Relaxed structures from a DFT study of Ta on Co's site in CoSi (P213)

They can include metastable forms and reference structures, such as a clean host or a free molecule. Learned potentials proposed many of the starting structures, and made any amorphous part.

A periodic cell (Co63Si64Ta), relaxed in PBEsol:
128
Lattice="0 8.7707 8.7707 8.7707 0 8.7707 8.7707 8.7707 0" pbc="T T T"
Ta 0.61 0.614 0.612
Co 5.025 5.031 0.64
Co 3.782 2.88 1.563
Co 8.127 7.222 1.585
Co 5.942 3.758 2.837
Co 10.333 8.148 2.784
Co 1.561 3.785 2.878
Si 5.068 5.894 2.885
Co 5.892 8.114 2.867
Si 9.494 10.354 3.005
Si 3.712 3.715 3.714
Co 7.215 5.952 3.74
Si 8.075 8.114 3.692
Co 2.877 1.565 3.783
Co 2.835 5.945 3.756
Co 7.195 10.344 3.775
Co 5.028 0.641 5.027
Co 0.638 5.028 5.03
Co 5.031 5.034 5.033
Co 9.408 5.037 5.019
Co 5.017 9.411 5.036
Co 9.411 9.408 5.05
Si 5.891 2.886 5.069
Si 5.885 7.267 5.084
Si 10.27 7.269 5.069
Si 10.29 11.659 5.098
Co 3.755 2.839 5.944
Co 8.111 2.868 5.894
Si 2.883 5.071 5.892
Si 7.264 5.085 5.887
Co 8.128 7.227 5.932
Co 12.51 7.216 5.932
Si 7.258 9.455 5.901
Si 11.657 9.457 5.907
Co 8.128 11.601 5.94
Co 3.739 7.218 5.95
Co 5.949 3.742 7.216
Co 10.34 3.776 7.197
Co 1.584 8.131 7.22
Co 5.93 8.132 7.225
Co 10.317 8.132 7.217
Co 14.674 8.125 7.194
Co 5.93 12.513 7.215
Co 10.325 12.506 7.22
Si 5.082 5.889 7.266
Si 9.452 5.903 7.259
Si 5.067 10.273 7.267
Si 9.454 10.278 7.273
Si 13.837 10.276 7.26
Si 9.456 14.642 7.258
Co 7.218 1.587 8.129
Si 8.111 3.694 8.077
Co 2.865 5.895 8.113
Co 7.223 5.933 8.13
Co 11.597 5.942 8.13
Si 3.691 8.078 8.112
Si 8.08 8.083 8.082
Si 12.457 8.078 8.08
Co 2.782 10.336 8.147
Co 7.215 10.32 8.13
Co 11.603 10.323 8.132
Si 8.078 12.461 8.077
Si 12.477 12.461 8.082
Co 7.192 14.677 8.123
Co 5.034 5.02 9.41
Co 9.405 5.051 9.413
Co 5.048 9.414 9.407
Co 9.408 9.411 9.409
Co 13.758 9.412 9.406
Si 14.644 11.655 9.448
Co 9.405 13.762 9.41
Si 10.351 3.006 9.495
Si 5.899 7.261 9.454
Si 10.274 7.274 9.455
Si 14.639 7.26 9.457
Si 10.277 11.64 9.456
Si 5.905 11.66 9.456
Si 10.32 15.862 9.47
Co 8.145 2.786 10.334
Si 7.265 5.07 10.271
Si 11.656 5.1 10.292
Co 3.773 7.198 10.342
Co 8.129 7.218 10.319
Co 12.503 7.222 10.326
Si 7.271 9.457 10.276
Si 11.636 9.458 10.279
Si 15.858 9.471 10.322
Co 8.131 11.606 10.321
Co 12.513 11.6 10.325
Si 7.258 13.841 10.275
Si 11.671 13.82 10.282
Si 3.003 9.497 10.353
Co 5.939 8.131 11.599
Co 10.32 8.134 11.605
Si 9.454 10.28 11.638
Co 10.324 12.516 11.598
Co 14.721 12.509 11.595
Si 13.853 14.652 11.647
Si 9.454 5.908 11.659
Si 5.097 10.293 11.657
Si 13.816 10.284 11.672
Si 9.446 14.647 11.653
Co 7.213 5.933 12.512
Si 8.075 8.081 12.459
Si 12.458 8.083 12.478
Co 7.219 10.328 12.504
Co 11.597 10.327 12.515
Si 8.08 12.48 12.459
Si 12.467 12.471 12.469
Si 16.846 12.484 12.481
Co 11.593 14.724 12.508
Si 12.479 16.849 12.482
Si 10.273 7.261 13.839
Co 9.409 9.408 13.76
Si 10.28 11.674 13.818
Co 13.787 13.791 13.789
Si 14.651 16.029 13.828
Si 14.648 11.648 13.854
Si 11.651 9.449 14.646
Si 7.256 9.459 14.64
Co 8.121 7.195 14.675
Co 12.506 11.596 14.723
Si 16.025 13.83 14.653
Si 11.645 13.856 14.65
Si 9.468 10.323 15.86
Si 13.827 14.654 16.027
Si 12.481 12.482 16.847
Si 16.77 16.774 16.772

A periodic cell (Co63Si64Ta, net moment 4.3 μB), relaxed in r2SCAN:
128
Lattice="0 8.764 8.764 8.764 0 8.764 8.764 8.764 0" pbc="T T T"
Ta 0.624 0.624 0.624
Co 5.023 5.027 0.641
Co 3.781 2.873 1.559
Co 8.125 7.21 1.569
Co 5.937 3.751 2.837
Co 10.33 8.146 2.8
Co 1.559 3.781 2.873
Si 5.064 5.888 2.882
Co 5.893 8.105 2.861
Si 9.465 10.345 3.019
Si 3.71 3.71 3.71
Co 7.213 5.946 3.734
Si 8.072 8.104 3.693
Co 2.873 1.559 3.781
Co 2.837 5.937 3.751
Co 7.186 10.335 3.775
Co 5.027 0.641 5.023
Co 0.641 5.023 5.027
Co 5.031 5.031 5.031
Co 9.402 5.031 5.018
Co 5.018 9.402 5.031
Co 9.404 9.394 5.049
Si 5.888 2.882 5.064
Si 5.885 7.258 5.079
Si 10.267 7.257 5.072
Si 10.286 11.648 5.092
Co 3.751 2.837 5.937
Co 8.105 2.861 5.893
Si 2.882 5.064 5.888
Si 7.258 5.079 5.885
Co 3.734 7.213 5.946
Co 8.122 7.219 5.932
Co 12.504 7.211 5.929
Si 7.252 9.446 5.901
Si 11.648 9.447 5.902
Co 8.126 11.591 5.938
Co 5.946 3.734 7.213
Co 10.335 3.775 7.186
Co 1.569 8.125 7.21
Co 5.932 8.122 7.219
Co 10.313 8.125 7.215
Co 14.663 8.12 7.189
Si 13.819 10.27 7.249
Co 5.929 12.504 7.211
Co 10.318 12.497 7.219
Si 5.079 5.885 7.258
Si 9.446 5.901 7.252
Si 5.072 10.267 7.257
Si 9.449 10.27 7.266
Si 9.446 14.626 7.25
Co 7.21 1.569 8.125
Si 8.104 3.693 8.072
Co 2.861 5.893 8.105
Co 7.219 5.932 8.122
Co 11.591 5.938 8.126
Si 3.693 8.072 8.104
Si 8.079 8.079 8.079
Si 12.448 8.074 8.076
Co 2.8 10.33 8.146
Co 7.215 10.313 8.125
Co 11.595 10.314 8.127
Si 8.076 12.448 8.074
Si 12.469 12.451 8.079
Co 7.189 14.663 8.12
Co 5.031 5.018 9.402
Co 9.394 5.049 9.404
Si 5.901 7.252 9.446
Si 10.27 7.266 9.449
Si 14.626 7.25 9.446
Co 5.049 9.404 9.394
Co 9.402 9.402 9.402
Co 13.759 9.405 9.394
Si 5.902 11.648 9.447
Si 10.272 11.629 9.449
Si 14.635 11.647 9.444
Co 9.394 13.759 9.405
Si 10.345 3.019 9.465
Si 10.319 15.856 9.465
Co 8.146 2.8 10.33
Si 7.257 5.072 10.267
Si 11.648 5.092 10.286
Co 3.775 7.186 10.335
Co 8.125 7.215 10.313
Co 12.497 7.219 10.318
Si 7.266 9.449 10.27
Si 11.629 9.449 10.272
Si 3.019 9.465 10.345
Si 15.856 9.465 10.319
Co 8.127 11.595 10.314
Co 12.504 11.589 10.317
Si 7.249 13.819 10.27
Si 11.66 13.807 10.276
Si 9.447 5.902 11.648
Co 5.938 8.126 11.591
Co 10.314 8.127 11.595
Si 5.092 10.286 11.648
Si 9.449 10.272 11.629
Co 10.317 12.504 11.589
Co 14.71 12.499 11.588
Si 9.444 14.635 11.647
Si 13.844 14.64 11.64
Si 13.807 10.276 11.66
Si 8.074 8.076 12.448
Co 7.211 5.929 12.504
Si 12.451 8.079 12.469
Co 7.219 10.318 12.497
Co 11.589 10.317 12.504
Si 8.079 12.469 12.451
Si 12.461 12.461 12.461
Si 16.836 12.476 12.478
Co 11.588 14.71 12.499
Si 12.478 16.836 12.476
Si 10.27 7.249 13.819
Co 9.405 9.394 13.759
Si 14.64 11.64 13.844
Si 10.276 11.66 13.807
Co 13.78 13.78 13.78
Si 14.643 16.014 13.816
Si 7.25 9.446 14.626
Si 11.647 9.444 14.635
Si 11.64 13.844 14.64
Si 16.014 13.816 14.643
Co 8.12 7.189 14.663
Co 12.499 11.588 14.71
Si 9.465 10.319 15.856
Si 13.816 14.643 16.014
Si 12.476 12.478 16.836
Si 16.757 16.757 16.757
